Relaxed structures from a DFT study of the reaction O-H* + ZnCl2 → O-ZnCl* + HCl (first ligand exchange) on hydroxylated rutile SnO2(110), with 4.7 terminal OH and 4.7 bridging OH per nm²

They can include metastable forms and reference structures, such as a clean host or a free molecule. Learned potentials proposed many of the starting structures, and made any amorphous part.

A slab (ClH23O108Sn48Zn), relaxed in r2SCAN+rVV10 with the first 90 atoms held:
181
Lattice="11.7086 0 0 4.0184 10.9974 0 0 0 30" pbc="T T F"
H 0.828 0.143 6.003
H 3.453 1.976 6.006
H 6.062 3.806 6
H 8.692 5.643 6.003
H 11.317 7.475 6.007
H 13.927 9.304 6.001
O 2.922 1.295 6.444
O 5.537 3.125 6.444
O 8.164 4.962 6.444
O 10.786 6.794 6.445
O 13.402 8.622 6.445
O 4.319 10.459 6.444
H 6.565 1.755 6.693
H 9.187 3.588 6.692
H 11.807 5.422 6.694
H 2.718 7.256 6.695
H 5.341 9.089 6.694
H 7.963 10.921 6.693
O 7.095 1.01 7.107
O 9.716 2.843 7.107
O 12.337 4.676 7.109
O 3.249 6.51 7.108
O 5.871 8.343 7.108
O 8.492 10.176 7.108
O 9.669 0.12 8.24
O 12.29 1.953 8.241
O 3.202 3.786 8.242
O 5.824 5.619 8.24
O 8.445 7.452 8.241
O 11.066 9.284 8.242
Sn 2.659 1.777 8.392
Sn 5.279 3.61 8.392
Sn 7.901 5.443 8.391
Sn 10.522 7.275 8.392
Sn 13.143 9.109 8.392
Sn 4.056 10.942 8.392
Sn 8.5 1.793 8.464
Sn 11.122 3.626 8.466
Sn 2.034 5.459 8.466
Sn 4.655 7.292 8.465
Sn 7.277 9.125 8.466
Sn 9.898 10.958 8.466
O 4.719 1.633 8.638
O 7.339 3.466 8.635
O 9.961 5.299 8.638
O 12.582 7.132 8.639
O 3.494 8.965 8.635
O 6.116 10.798 8.637
O 7.262 0.776 9.745
O 9.883 2.609 9.745
O 12.504 4.442 9.746
O 3.417 6.274 9.745
O 6.038 8.107 9.745
O 8.659 9.94 9.746
O 11.658 0.071 10.449
O 2.571 1.904 10.45
O 5.192 3.738 10.449
O 7.813 5.571 10.449
O 10.434 7.403 10.45
O 13.055 9.236 10.45
Sn 1.314 0.911 11.747
O 5.114 1.058 11.712
Sn 3.936 2.744 11.747
O 7.735 2.891 11.712
Sn 6.556 4.577 11.747
O 10.356 4.724 11.713
Sn 9.178 6.41 11.747
O 12.977 6.557 11.713
Sn 11.799 8.243 11.747
O 3.89 8.39 11.713
Sn 14.42 10.076 11.748
O 6.511 10.223 11.714
Sn 7.173 0.905 11.802
Sn 9.794 2.737 11.802
Sn 12.415 4.57 11.802
Sn 3.328 6.403 11.802
Sn 5.949 8.236 11.802
Sn 8.57 10.069 11.803
O 9.226 0.759 11.857
O 11.847 2.592 11.857
O 2.76 4.425 11.857
O 5.381 6.258 11.858
O 8.002 8.091 11.858
O 10.623 9.924 11.857
O 2.657 1.782 13.054
O 5.278 3.615 13.054
O 7.899 5.448 13.054
O 10.52 7.281 13.055
O 13.141 9.114 13.055
O 4.054 10.947 13.054
O 7.124 0.975 13.848
O 9.744 2.807 13.846
O 12.37 4.626 13.842
O 3.286 6.467 13.842
O 5.911 8.303 13.849
O 8.514 10.139 13.852
O 11.031 9.329 15.027
Sn 11.696 0.009 15.104
O 9.646 0.165 15.054
Sn 2.608 1.847 15.097
O 12.262 1.989 15.066
Sn 5.232 3.682 15.101
Sn 11.087 3.677 15.149
O 3.176 3.828 15.053
Sn 7.858 5.517 15.1
Sn 13.707 5.509 15.139
O 5.802 5.663 15.055
Sn 4.628 7.344 15.141
Sn 10.479 7.355 15.122
O 8.423 7.5 15.071
Sn 13.087 9.18 15.093
Sn 5.841 0.009 15.153
O 4.666 1.697 15.187
Sn 8.465 1.842 15.158
O 7.29 3.531 15.186
O 9.916 5.369 15.189
O 12.533 7.189 15.162
O 3.443 9.023 15.182
Sn 7.243 9.177 15.166
O 6.064 10.859 15.188
O 9.827 2.701 16.446
O 12.45 4.525 16.44
O 3.361 6.363 16.431
O 7.196 0.849 16.45
O 5.962 8.205 16.463
O 8.594 10.032 16.471
O 12.993 9.282 17.12
O 11.632 0.078 17.171
O 2.542 1.934 17.155
O 5.15 3.792 17.157
O 7.79 5.642 17.152
O 10.44 7.493 17.194
O 5.078 1.115 18.317
O 7.672 2.954 18.256
O 10.322 4.794 18.283
O 12.962 6.599 18.298
Sn 1.276 0.96 18.432
Sn 3.911 2.773 18.432
Sn 6.542 4.624 18.423
Sn 9.172 6.473 18.432
O 3.838 8.418 18.418
Sn 14.328 10.122 18.42
O 6.447 10.266 18.352
Sn 7.132 0.967 18.509
Sn 9.741 2.82 18.501
Sn 12.372 4.636 18.498
Sn 3.294 6.417 18.469
Sn 5.903 8.284 18.527
Sn 11.835 8.307 18.538
Sn 8.519 10.128 18.534
O 9.191 0.831 18.574
O 11.827 2.644 18.631
O 2.737 4.426 18.599
O 5.359 6.274 18.589
O 7.972 8.122 18.657
O 10.584 9.963 18.716
O 11.699 0.001 19.736
O 2.672 1.745 19.799
O 5.296 3.595 19.796
O 7.943 5.415 19.781
O 10.557 7.238 19.83
O 13.244 9.101 19.773
H 3.173 0.991 20.226
H 8.474 4.673 20.198
H 5.786 2.904 20.295
H 11.077 6.498 20.25
O 7 1.431 20.479
O 9.472 3.265 20.451
O 12.202 5.134 20.462
O 3.141 6.571 20.523
O 5.497 8.389 20.524
O 8.072 10.503 20.478
H 11.574 0.043 20.707
H 8.85 2.618 20.82
H 2.301 6.162 20.799
H 11.767 4.439 20.973
Zn 3.473 8.41 20.964
H 6.081 8.988 21.008
H 8.856 10.609 21.029
H 7.19 0.685 21.058
Cl 15.013 9.925 22.505

A slab (ClH23O108Sn48Zn), relaxed in r2SCAN+rVV10 with the first 90 atoms held:
181
Lattice="11.7086 0 0 4.0184 10.9974 0 0 0 30" pbc="T T F"
H 0.828 0.143 6.003
H 3.453 1.976 6.006
H 6.062 3.806 6
H 8.692 5.643 6.003
H 11.317 7.475 6.007
H 13.927 9.304 6.001
O 2.922 1.295 6.444
O 5.537 3.125 6.444
O 8.164 4.962 6.444
O 10.786 6.794 6.445
O 13.402 8.622 6.445
O 4.319 10.459 6.444
H 6.565 1.755 6.693
H 9.187 3.588 6.692
H 11.807 5.422 6.694
H 2.718 7.256 6.695
H 5.341 9.089 6.694
H 7.963 10.921 6.693
O 7.095 1.01 7.107
O 9.716 2.843 7.107
O 12.337 4.676 7.109
O 3.249 6.51 7.108
O 5.871 8.343 7.108
O 8.492 10.176 7.108
O 9.669 0.12 8.24
O 12.29 1.953 8.241
O 3.202 3.786 8.242
O 5.824 5.618 8.24
O 8.445 7.452 8.241
O 11.066 9.284 8.242
Sn 2.659 1.777 8.392
Sn 5.279 3.61 8.392
Sn 7.901 5.443 8.391
Sn 10.522 7.275 8.392
Sn 13.143 9.109 8.392
Sn 4.056 10.942 8.392
Sn 8.5 1.793 8.464
Sn 11.122 3.626 8.466
Sn 2.034 5.459 8.466
Sn 4.655 7.292 8.465
Sn 7.277 9.125 8.466
Sn 9.898 10.958 8.466
O 4.719 1.633 8.638
O 7.339 3.466 8.635
O 9.961 5.299 8.638
O 12.582 7.132 8.638
O 3.494 8.965 8.635
O 6.116 10.798 8.637
O 7.262 0.776 9.745
O 9.883 2.609 9.745
O 12.504 4.442 9.746
O 3.417 6.274 9.746
O 6.038 8.107 9.745
O 8.659 9.94 9.746
O 11.658 0.071 10.449
O 2.571 1.904 10.45
O 5.192 3.738 10.449
O 7.813 5.57 10.449
O 10.434 7.403 10.45
O 13.056 9.236 10.45
Sn 1.314 0.911 11.747
O 5.114 1.058 11.712
Sn 3.936 2.744 11.747
O 7.735 2.891 11.712
Sn 6.556 4.577 11.747
O 10.356 4.724 11.713
Sn 9.178 6.41 11.747
O 12.977 6.557 11.713
Sn 11.799 8.243 11.747
O 3.89 8.39 11.713
Sn 14.42 10.076 11.748
O 6.511 10.223 11.714
Sn 7.173 0.904 11.802
Sn 9.794 2.737 11.802
Sn 12.415 4.57 11.802
Sn 3.328 6.403 11.802
Sn 5.949 8.236 11.802
Sn 8.57 10.069 11.802
O 9.226 0.759 11.857
O 11.847 2.592 11.857
O 2.76 4.425 11.858
O 5.381 6.258 11.858
O 8.002 8.091 11.858
O 10.623 9.924 11.857
O 2.657 1.782 13.054
O 5.278 3.615 13.054
O 7.899 5.448 13.054
O 10.52 7.28 13.054
O 13.141 9.114 13.054
O 4.054 10.947 13.054
O 7.12 0.973 13.849
O 9.745 2.808 13.847
O 12.364 4.641 13.847
O 3.279 6.469 13.845
O 5.903 8.304 13.845
O 8.528 10.139 13.849
O 9.642 0.164 15.041
O 12.265 1.998 15.044
O 5.797 5.664 15.047
O 8.421 7.497 15.045
Sn 11.696 0.018 15.097
Sn 2.607 1.848 15.103
Sn 5.229 3.683 15.099
O 3.174 3.827 15.053
Sn 7.852 5.517 15.099
Sn 4.621 7.343 15.145
Sn 10.474 7.349 15.101
Sn 7.247 9.177 15.144
Sn 13.095 9.185 15.107
O 11.039 9.329 15.059
Sn 5.843 0.012 15.165
O 4.664 1.696 15.187
Sn 8.466 1.844 15.154
O 7.288 3.531 15.187
Sn 11.088 3.678 15.157
O 9.91 5.364 15.187
Sn 13.707 5.51 15.151
O 12.532 7.199 15.189
O 3.445 9.026 15.177
O 6.067 10.859 15.186
O 9.832 2.682 16.45
O 3.363 6.357 16.445
O 5.987 8.194 16.443
O 7.206 0.853 16.452
O 12.452 4.527 16.451
O 8.587 10.021 16.466
O 11.623 0.126 17.14
O 2.521 1.944 17.166
O 5.143 3.796 17.151
O 7.765 5.649 17.154
O 10.391 7.473 17.158
O 13.035 9.305 17.168
O 5.055 1.11 18.266
O 7.69 2.95 18.254
O 10.306 4.785 18.262
O 12.94 6.624 18.283
O 3.86 8.446 18.294
Sn 1.255 0.96 18.448
Sn 3.901 2.786 18.434
Sn 6.532 4.611 18.427
Sn 9.153 6.452 18.439
Sn 11.778 8.296 18.433
O 6.451 10.256 18.407
Sn 7.122 0.976 18.51
Sn 9.749 2.802 18.511
Sn 12.365 4.647 18.512
Sn 3.284 6.466 18.497
Sn 5.91 8.274 18.486
Sn 8.528 10.133 18.531
Sn 14.413 10.138 18.464
O 9.19 0.8 18.646
O 11.823 2.653 18.636
O 2.736 4.464 18.647
O 5.359 6.277 18.619
O 10.606 9.96 18.646
O 7.979 8.125 18.673
O 2.671 1.767 19.803
O 5.309 3.573 19.786
O 7.929 5.404 19.789
O 10.558 7.246 19.792
O 13.179 9.073 19.807
O 4.058 10.963 19.772
H 5.841 2.827 20.203
H 8.458 4.66 20.208
H 11.087 6.502 20.212
H 13.701 8.333 20.222
H 3.189 1.069 20.281
O 6.853 1.462 20.452
O 9.49 3.296 20.453
O 12.114 5.133 20.457
O 3.106 6.942 20.465
O 5.64 8.413 20.536
O 8.362 10.65 20.481
H 4.997 7.722 20.787
H 6.281 0.8 20.869
H 8.984 2.612 20.914
H 11.607 4.446 20.913
H 2.621 6.256 20.943
H 8.147 9.931 21.086
Zn 5.044 10.146 21.185
Cl 5.665 10.961 23.02

A slab (ClH23O108Sn48Zn), relaxed in r2SCAN+rVV10 with the first 90 atoms held:
181
Lattice="11.7086 0 0 4.0184 10.9974 0 0 0 30" pbc="T T F"
H 0.828 0.143 6.003
H 3.453 1.976 6.006
H 6.062 3.806 6
H 8.692 5.643 6.003
H 11.317 7.475 6.007
H 13.927 9.304 6.001
O 2.922 1.295 6.444
O 5.537 3.125 6.444
O 8.164 4.962 6.444
O 10.786 6.794 6.445
O 13.402 8.622 6.445
O 4.319 10.459 6.444
H 6.565 1.755 6.693
H 9.187 3.588 6.692
H 11.807 5.422 6.694
H 2.718 7.256 6.695
H 5.341 9.089 6.694
H 7.963 10.921 6.693
O 7.095 1.01 7.107
O 9.716 2.843 7.107
O 12.337 4.676 7.109
O 3.249 6.51 7.108
O 5.871 8.343 7.108
O 8.492 10.176 7.108
O 9.669 0.12 8.24
O 12.29 1.953 8.241
O 3.202 3.786 8.242
O 5.824 5.619 8.24
O 8.445 7.452 8.241
O 11.066 9.284 8.242
Sn 2.659 1.777 8.392
Sn 5.279 3.61 8.392
Sn 7.901 5.443 8.391
Sn 10.522 7.275 8.392
Sn 13.143 9.109 8.392
Sn 4.056 10.942 8.392
Sn 8.5 1.793 8.464
Sn 11.122 3.626 8.466
Sn 2.034 5.459 8.466
Sn 4.655 7.292 8.465
Sn 7.277 9.125 8.466
Sn 9.898 10.958 8.466
O 4.719 1.633 8.638
O 7.339 3.466 8.635
O 9.961 5.299 8.638
O 12.582 7.132 8.639
O 3.494 8.965 8.635
O 6.116 10.798 8.637
O 7.262 0.776 9.745
O 9.883 2.609 9.745
O 12.504 4.442 9.746
O 3.417 6.274 9.745
O 6.038 8.107 9.745
O 8.659 9.94 9.746
O 11.658 0.071 10.449
O 2.571 1.904 10.45
O 5.192 3.738 10.449
O 7.813 5.571 10.449
O 10.434 7.403 10.45
O 13.055 9.236 10.45
Sn 1.314 0.911 11.747
O 5.114 1.058 11.712
Sn 3.936 2.744 11.747
O 7.735 2.891 11.712
Sn 6.556 4.577 11.747
O 10.356 4.724 11.713
Sn 9.178 6.41 11.747
O 12.977 6.557 11.713
Sn 11.799 8.243 11.747
O 3.89 8.39 11.713
Sn 14.42 10.076 11.748
O 6.511 10.223 11.714
Sn 7.173 0.905 11.802
Sn 9.794 2.737 11.802
Sn 12.415 4.57 11.802
Sn 3.328 6.403 11.802
Sn 5.949 8.236 11.802
Sn 8.57 10.069 11.803
O 9.226 0.759 11.857
O 11.847 2.592 11.857
O 2.76 4.425 11.857
O 5.381 6.258 11.858
O 8.002 8.091 11.858
O 10.623 9.924 11.857
O 2.657 1.782 13.054
O 5.278 3.615 13.054
O 7.899 5.448 13.054
O 10.52 7.281 13.055
O 13.141 9.114 13.055
O 4.054 10.947 13.054
O 7.13 0.974 13.849
O 9.741 2.807 13.849
O 12.366 4.642 13.848
O 3.277 6.474 13.847
O 5.9 8.301 13.845
O 8.524 10.138 13.845
O 12.262 1.997 15.042
O 3.177 3.831 15.044
O 8.418 7.497 15.048
O 11.041 9.33 15.046
Sn 5.85 0.013 15.145
Sn 11.697 0.021 15.107
O 9.642 0.165 15.061
Sn 2.608 1.851 15.096
Sn 5.227 3.681 15.103
Sn 7.85 5.516 15.099
O 5.795 5.66 15.053
Sn 10.472 7.35 15.1
Sn 7.242 9.177 15.146
Sn 13.095 9.182 15.102
O 4.669 1.695 15.187
Sn 8.464 1.845 15.165
O 7.285 3.529 15.188
Sn 11.086 3.677 15.154
O 9.908 5.365 15.188
Sn 13.709 5.511 15.157
O 12.531 7.197 15.188
Sn 4.62 7.343 15.151
O 3.445 9.032 15.191
O 6.066 10.859 15.178
O 5.983 8.191 16.445
O 8.607 10.028 16.444
O 7.189 0.857 16.466
O 9.827 2.687 16.453
O 12.452 4.516 16.451
O 3.363 6.362 16.452
O 2.535 1.959 17.139
O 11.639 0.14 17.169
O 5.142 3.777 17.166
O 7.765 5.629 17.151
O 10.387 7.481 17.155
O 13.012 9.305 17.159
O 7.675 2.943 18.265
O 10.31 4.782 18.256
O 12.927 6.618 18.264
O 3.853 8.457 18.287
O 6.481 10.279 18.293
O 5.054 1.092 18.411
Sn 3.875 2.793 18.447
Sn 6.523 4.619 18.433
Sn 9.153 6.444 18.428
Sn 11.773 8.285 18.44
Sn 14.399 10.129 18.433
Sn 1.307 0.974 18.466
Sn 7.131 0.968 18.532
Sn 9.742 2.808 18.511
Sn 12.369 4.636 18.511
Sn 3.278 6.48 18.513
Sn 5.906 8.298 18.497
Sn 8.53 10.106 18.488
O 9.209 0.796 18.643
O 11.81 2.633 18.648
O 2.735 4.486 18.635
O 5.358 6.298 18.647
O 7.98 8.11 18.617
O 10.599 9.957 18.675
O 2.661 1.799 19.772
O 5.291 3.605 19.801
O 7.93 5.406 19.786
O 10.55 7.236 19.79
O 13.178 9.079 19.794
O 4.091 10.907 19.809
H 8.462 4.659 20.202
H 11.079 6.492 20.209
H 13.705 8.335 20.216
H 4.612 10.169 20.225
H 5.803 2.915 20.292
O 6.974 1.479 20.483
O 9.463 3.29 20.454
O 12.108 5.126 20.455
O 3.028 6.961 20.46
O 5.736 8.776 20.466
O 8.251 10.242 20.538
H 7.588 9.565 20.778
H 8.877 2.632 20.859
H 11.602 4.441 20.913
H 2.536 6.265 20.919
H 5.263 8.085 20.951
H 6.778 0.754 21.087
Zn 3.671 0.989 21.176
Cl 4.318 1.888 22.964
